Relaxed crystal structures

La2AcTaO7 (Cmcm), relaxed in r2SCAN:
{"group": "Cmcm", "cell": {"a": 11.272, "b": 7.651, "c": 7.871}, "sites": [["La", "8g", 0.2261, 0.2981, 0.25], ["Ac", "4a", 0, 0, 0], ["Ta", "4b", 0, 0.5, 0], ["O", "4c", 0, 0.4398, 0.25], ["O", "8g", 0.1358, 0.0248, 0.25], ["O", "16h", 0.1239, 0.3165, 0.5313]]}

CaLa4Ti4O15 (P-3c1), relaxed in r2SCAN:
{"group": "P-3c1", "cell": {"a": 5.533, "c": 21.916}, "sites": [["Ca", "2a", 0, 0, 0.25], ["La", "4d", "1/3", "2/3", 0.1444], ["La", "4d", "1/3", "2/3", 0.4607], ["Ti", "4d", "1/3", "2/3", 0.3007], ["Ti", "4c", 0, 0, 0.4087], ["O", "6f", 0.5669, 0, 0.25], ["O", "12g", 0.11, 0.3363, 0.3496], ["O", "12g", 0.8958, 0.6608, 0.4466]]}

NaLa5Ti5O18 (R3), relaxed in r2SCAN:
{"group": "R3", "cell": {"a": 5.531, "c": 39.647}, "sites": [["Na", "3a", "1/3", "2/3", 0.0321], ["La", "3a", "2/3", "1/3", 0.9728], ["La", "3a", 0, 0, 0.0872], ["La", "3a", 0, 0, 0.9136], ["La", "3a", "2/3", "1/3", 0.1446], ["La", "3a", "1/3", "2/3", 0.855], ["Ti", "3a", 0, 0, 0.0027], ["Ti", "3a", "2/3", "1/3", 0.0571], ["Ti", "3a", "1/3", "2/3", 0.9446], ["Ti", "3a", "1/3", "2/3", 0.116], ["Ti", "3a", "2/3", "1/3", 0.8834], ["O", "9b", 0.8866, 0.6658, 0.027], ["O", "9b", 0.1058, 0.3259, 0.9704], ["O", "9b", 0.4471, 0.0083, 0.0841], ["O", "9b", 0.5556, 0.0004, 0.9169], ["O", "9b", 0.2273, 0.3273, 0.1371], ["O", "9b", 0.771, 0.6727, 0.8627]]}

Sr2La4Ti5O18 (R-3), relaxed in r2SCAN:
{"group": "R-3", "cell": {"a": 5.549, "c": 39.699}, "sites": [["Sr", "6c", "1/3", "2/3", 0.0287], ["La", "6c", 0, 0, 0.0871], ["La", "6c", "2/3", "1/3", 0.1448], ["Ti", "3a", 0, 0, 0], ["Ti", "6c", "2/3", "1/3", 0.0566], ["Ti", "6c", "1/3", "2/3", 0.1168], ["O", "18f", 0.8733, 0.6695, 0.0284], ["O", "18f", 0.4481, 0.0042, 0.084], ["O", "18f", 0.2276, 0.327, 0.1374]]}

KLa5Ti5O18 (R3), relaxed in r2SCAN:
{"group": "R3", "cell": {"a": 5.553, "c": 39.738}, "sites": [["K", "3a", "1/3", "2/3", 0.0291], ["La", "3a", "2/3", "1/3", 0.9724], ["La", "3a", 0, 0, 0.0875], ["La", "3a", 0, 0, 0.9132], ["La", "3a", "2/3", "1/3", 0.1444], ["La", "3a", "1/3", "2/3", 0.8547], ["Ti", "3a", 0, 0, 0.0022], ["Ti", "3a", "2/3", "1/3", 0.0576], ["Ti", "3a", "1/3", "2/3", 0.9437], ["Ti", "3a", "1/3", "2/3", 0.1164], ["Ti", "3a", "2/3", "1/3", 0.883], ["O", "9b", 0.8577, 0.6653, 0.0268], ["O", "9b", 0.1083, 0.3256, 0.9697], ["O", "9b", 0.4501, 0.0114, 0.0849], ["O", "9b", 0.5554, 0.0004, 0.9164], ["O", "9b", 0.2266, 0.3272, 0.1373], ["O", "9b", 0.7702, 0.6723, 0.8626]]}

KLa4Ti3NbO15 (P-3), relaxed in r2SCAN:
{"group": "P-3", "cell": {"a": 5.588, "c": 22.099}, "sites": [["K", "2c", 0, 0, 0.2481], ["La", "2d", "1/3", "2/3", 0.1407], ["La", "2d", "2/3", "1/3", 0.3581], ["La", "2d", "1/3", "2/3", 0.4604], ["La", "2d", "2/3", "1/3", 0.0399], ["Nb", "2d", "1/3", "2/3", 0.2987], ["Ti", "2d", "2/3", "1/3", 0.195], ["Ti", "2c", 0, 0, 0.4108], ["Ti", "2c", 0, 0, 0.0897], ["O", "6g", 0.5293, 0.0018, 0.2497], ["O", "6g", 0.1123, 0.3428, 0.3539], ["O", "6g", 0.3457, 0.1153, 0.1463], ["O", "6g", 0.8962, 0.6612, 0.4475], ["O", "6g", 0.6618, 0.8954, 0.0525]]}

SrLa4Ti4O15 (P-3c1), relaxed in PBEsol:
{"group": "P-3c1", "cell": {"a": 5.525, "c": 21.77}, "sites": [["Sr", "2a", 0, 0, 0.25], ["La", "4d", "1/3", "2/3", 0.143], ["La", "4d", "1/3", "2/3", 0.4603], ["Ti", "4d", "1/3", "2/3", 0.3015], ["Ti", "4c", 0, 0, 0.4101], ["O", "6f", 0.5446, 0, 0.25], ["O", "12g", 0.1112, 0.3369, 0.3512], ["O", "12g", 0.8953, 0.6585, 0.4475]]}

SrLa4Ti4O15 (P321), relaxed in PBEsol:
{"group": "P321", "cell": {"a": 5.501, "c": 10.974}, "sites": [["Sr", "1a", 0, 0, 0], ["La", "2d", "1/3", "2/3", 0.7873], ["La", "2d", "1/3", "2/3", 0.4233], ["Ti", "2d", "1/3", "2/3", 0.1028], ["Ti", "2c", 0, 0, 0.3177], ["O", "3e", 0.5422, 0, 0], ["O", "6g", 0.1152, 0.3365, 0.2015], ["O", "6g", 0.883, 0.6562, 0.393]]}

SrLa4Ti4O15 (P321), relaxed in r2SCAN:
{"group": "P321", "cell": {"a": 5.532, "c": 11.066}, "sites": [["Sr", "1a", 0, 0, 0], ["La", "2d", "1/3", "2/3", 0.7879], ["La", "2d", "1/3", "2/3", 0.4232], ["Ti", "2d", "1/3", "2/3", 0.1025], ["Ti", "2c", 0, 0, 0.3171], ["O", "3e", 0.5397, 0, 0], ["O", "6g", 0.1179, 0.3373, 0.2009], ["O", "6g", 0.8817, 0.6582, 0.3923]]}

SrLa4Ti4O15 (P3c1), relaxed in r2SCAN:
{"group": "P3c1", "cell": {"a": 5.559, "c": 22.285}, "sites": [["Sr", "2a", 0, 0, 0.0028], ["La", "2a", 0, 0, 0.1818], ["La", "2b", "1/3", "2/3", 0.0719], ["La", "2b", "1/3", "2/3", 0.3987], ["La", "2c", "2/3", "1/3", 0.2905], ["Ti", "2a", 0, 0, 0.343], ["Ti", "2b", "1/3", "2/3", 0.2376], ["Ti", "2c", "2/3", "1/3", 0.131], ["Ti", "2c", "2/3", "1/3", 0.4501], ["O", "6d", 0.0062, 0.4522, 0.4849], ["O", "6d", 0.1097, 0.3336, 0.2898], ["O", "6d", 0.3311, 0.0949, 0.0959], ["O", "6d", 0.336, 0.1145, 0.8862], ["O", "6d", 0.4427, 0.002, 0.6935]]}
